Relaxed structures: P63/mmc Cd(0001) on Fd-3m C(111)

3 cells of Cd(0001) on 4 of C(111), with [01-10] along [10-1]; the film is strained by −2.5% and −2.5% in the plane and +5.5% along its normal. The learned potential PET-MAD placed the film on the substrate, for up to three pairs of terminations. DFT then relaxed up to 6 Å on each side of the interface, with the rest of the substrate held and the rest of the film rigid, and the same atoms of each slab alone.

The strained slab of P63/mmc Cd(0001) alone (Cd15), relaxed in r2SCAN+rVV10:
15
Lattice="5.0329 0 0 -2.5165 4.3586 0 0 0 25.6" pbc="T T F"
Cd 1.216 0.042 6.959
Cd 3.732 1.495 6.976
Cd 1.215 2.948 6.995
Cd 4.585 0.037 9.897
Cd 2.071 1.484 9.895
Cd -0.448 2.941 9.897
Cd 1.234 0.023 12.791
Cd 3.75 1.476 12.791
Cd 1.234 2.929 12.791
Cd 4.59 0.018 15.716
Cd 2.074 1.47 15.716
Cd -0.443 2.923 15.716
Cd 1.235 0.022 18.641
Cd 3.752 1.474 18.641
Cd 1.235 2.927 18.641
